Relaxed surfaces of Cd3ZnTe4 (I-42m)

Miller indices refer to the conventional cell with roughly a = 6.4 Å, c = 12.8 Å. A slab's termination, or an adsorbate's site, needn't be the most stable one. Unless it was free, the lattice is the bulk crystal's, which may come from another functional.

A (102) slab with S added as an adsorbate (12 Cd, 1 S, 16 Te and 4 Zn atoms), relaxed in r2SCAN+rVV10 with the first 16 atoms held:
33
Lattice="6.4094 0 0 0 18.1088 0 0 0 21.3767" pbc="T T F"
Te 4.766 9.065 5.713
Te 4.738 13.718 5.786
Te 4.658 17.978 5.779
Te 4.961 4.502 5.911
Cd 3.542 11.37 6.644
Cd 3.544 2.246 6.678
Cd 3.543 6.765 6.683
Zn 3.537 15.827 6.674
Cd 6.218 9.038 8.094
Cd 6.254 13.602 8.134
Cd 6.258 18.086 8.061
Zn 6.251 4.514 8.173
Te 1.569 15.852 8.349
Te 1.38 2.344 8.402
Te 1.374 6.687 8.417
Te 1.493 11.303 8.502
Te 4.692 4.547 10.393
Te 4.547 9.113 10.402
Te 4.652 13.484 10.479
Te 4.757 18.071 10.531
Zn 3.067 11.313 10.633
Cd 3.058 2.229 10.747
Cd 2.962 6.793 10.785
Cd 3.036 15.813 10.838
Zn 0.308 0.021 12.219
Cd 0.33 4.515 12.264
Cd 0.26 13.557 12.4
Cd 6.393 9.026 12.47
Te 1.518 2.147 13.086
Te 2.475 11.744 13.128
Te 1.436 15.981 13.121
Te 1.535 6.857 13.187
S 0.122 11.208 13.701

A (102) slab with S added as an adsorbate (12 Cd, 1 S, 16 Te and 4 Zn atoms), relaxed in r2SCAN+rVV10 with the first 16 atoms held:
33
Lattice="6.4094 0 0 0 18.1088 0 0 0 21.3767" pbc="T T F"
Te 4.766 9.065 5.713
Te 4.738 13.718 5.786
Te 4.658 17.978 5.779
Te 4.961 4.502 5.911
Cd 3.542 11.37 6.644
Cd 3.544 2.246 6.678
Cd 3.543 6.765 6.683
Zn 3.537 15.827 6.674
Cd 6.218 9.038 8.094
Cd 6.254 13.602 8.134
Cd 6.258 18.086 8.061
Zn 6.251 4.514 8.173
Te 1.569 15.852 8.349
Te 1.38 2.344 8.402
Te 1.374 6.687 8.417
Te 1.493 11.303 8.502
Te 4.757 4.515 10.426
Te 4.52 9.159 10.386
Te 4.588 13.432 10.48
Te 4.798 18.012 10.521
Cd 3.113 2.185 10.721
Zn 3 11.291 10.685
Cd 2.998 6.807 10.782
Cd 3.058 15.792 10.81
Cd 0.468 4.173 12.172
Cd 0.333 13.489 12.209
Zn 0.36 17.931 12.179
Cd 6.382 9.287 12.459
Te 1.783 11.26 12.991
Te 1.633 1.858 13.083
Te 1.491 15.82 13.116
Te 1.937 6.271 13.337
S 6.108 7.153 13.642

A (102) slab (12 Cd, 16 Te and 4 Zn atoms), relaxed in r2SCAN+rVV10 with the first 16 atoms held:
32
Lattice="6.4094 0 0 0 18.1088 0 0 0 21.3767" pbc="T T F"
Te 4.766 9.065 5.713
Te 4.738 13.718 5.786
Te 4.658 17.978 5.779
Te 4.961 4.502 5.911
Cd 3.542 11.37 6.644
Cd 3.544 2.246 6.678
Cd 3.543 6.765 6.683
Zn 3.537 15.827 6.674
Cd 6.218 9.038 8.094
Cd 6.254 13.602 8.134
Cd 6.258 18.086 8.061
Zn 6.251 4.514 8.173
Te 1.569 15.852 8.349
Te 1.38 2.344 8.402
Te 1.374 6.687 8.417
Te 1.493 11.303 8.502
Te 4.698 4.525 10.377
Te 4.581 9.142 10.465
Te 4.584 13.483 10.478
Te 4.776 18.082 10.529
Cd 3.052 2.224 10.742
Zn 3.044 11.313 10.709
Cd 3.015 6.792 10.781
Cd 3.053 15.85 10.815
Zn 0.331 0.001 12.21
Cd 0.331 4.458 12.242
Cd 0.336 9.064 12.207
Cd 0.331 13.581 12.21
Te 1.755 11.327 12.971
Te 1.537 2.111 13.091
Te 1.456 15.957 13.1
Te 1.565 6.761 13.165
